Relaxed structures: FrAuCl3

In FrAuCl3, one Cl atom in 24 (site 1 of 2) was replaced by S or Te. All runs used one cell of 40 atoms, in which the atoms and the lattice relaxed.

S substituting for Cl (site 1 of 2) in FrAuCl3 (I4/mmm), 1 in 24, spin-polarized, relaxed in r2SCAN:
{"group": "I4mm", "cell": {"a": 10.749, "c": 22.058}, "sites": [["Au", "2a", 0, 0, 0.0018], ["Au", "2a", 0, 0, 0.2489], ["Au", "2a", 0, 0, 0.4995], ["Au", "2a", 0, 0, 0.7503], ["Au", "4b", 0, 0.5, 0], ["Au", "4b", 0, 0.5, 0.2501], ["Cl", "2a", 0, 0, 0.3953], ["Cl", "2a", 0, 0, 0.6038], ["Cl", "2a", 0, 0, 0.8961], ["Cl", "4b", 0, 0.5, 0.146], ["Cl", "4b", 0, 0.5, 0.3542], ["Cl", "8d", 0, 0.2169, 0.7503], ["Cl", "8d", 0, 0.217, 0.2492], ["Cl", "8d", 0, 0.2829, 0.4997], ["Cl", "8d", 0, 0.283, 0.0012], ["Fr", "8c", 0.2472, 0.2472, 0.6249], ["Fr", "8c", 0.2495, 0.2495, 0.3753], ["S", "2a", 0, 0, 0.1015]]}

S substituting for Cl (site 1 of 2) in FrAuCl3 (I4/mmm), 1 in 24, spin-polarized, relaxed in PBEsol:
{"group": "I4mm", "cell": {"a": 10.56, "c": 21.743}, "sites": [["Au", "2a", 0, 0, 0.0024], ["Au", "2a", 0, 0, 0.2486], ["Au", "2a", 0, 0, 0.4995], ["Au", "2a", 0, 0, 0.7502], ["Au", "4b", 0, 0.5, 0.25], ["Au", "4b", 0, 0.5, 0.4999], ["Cl", "2a", 0, 0, 0.3944], ["Cl", "2a", 0, 0, 0.6046], ["Cl", "2a", 0, 0, 0.8958], ["Cl", "4b", 0, 0.5, 0.145], ["Cl", "4b", 0, 0.5, 0.3551], ["Cl", "8d", 0, 0.22, 0.7502], ["Cl", "8d", 0, 0.2202, 0.2491], ["Cl", "8d", 0, 0.2798, 0.4996], ["Cl", "8d", 0, 0.2801, 0.0013], ["Fr", "8c", 0.2483, 0.2483, 0.6249], ["Fr", "8c", 0.2496, 0.2496, 0.3752], ["S", "2a", 0, 0, 0.1034]]}

Te substituting for Cl (site 1 of 2) in FrAuCl3 (I4/mmm), 1 in 24, spin-polarized, relaxed in PBEsol:
{"group": "I4mm", "cell": {"a": 10.585, "c": 21.986}, "sites": [["Au", "2a", 0, 0, 0.2515], ["Au", "2a", 0, 0, 0.4986], ["Au", "2a", 0, 0, 0.7466], ["Au", "2a", 0, 0, 0.9874], ["Au", "4b", 0, 0.5, 0.0021], ["Au", "4b", 0, 0.5, 0.2514], ["Cl", "2a", 0, 0, 0.3947], ["Cl", "2a", 0, 0, 0.6027], ["Cl", "2a", 0, 0, 0.8822], ["Cl", "4b", 0, 0.5, 0.1475], ["Cl", "4b", 0, 0.5, 0.3555], ["Cl", "8d", 0, 0.2198, 0.747], ["Cl", "8d", 0, 0.22, 0.2513], ["Cl", "8d", 0, 0.2795, 0.0052], ["Cl", "8d", 0, 0.2801, 0.5005], ["Fr", "8c", 0.2392, 0.2392, 0.6256], ["Fr", "8c", 0.2497, 0.2497, 0.8761], ["Te", "2a", 0, 0, 0.1003]]}
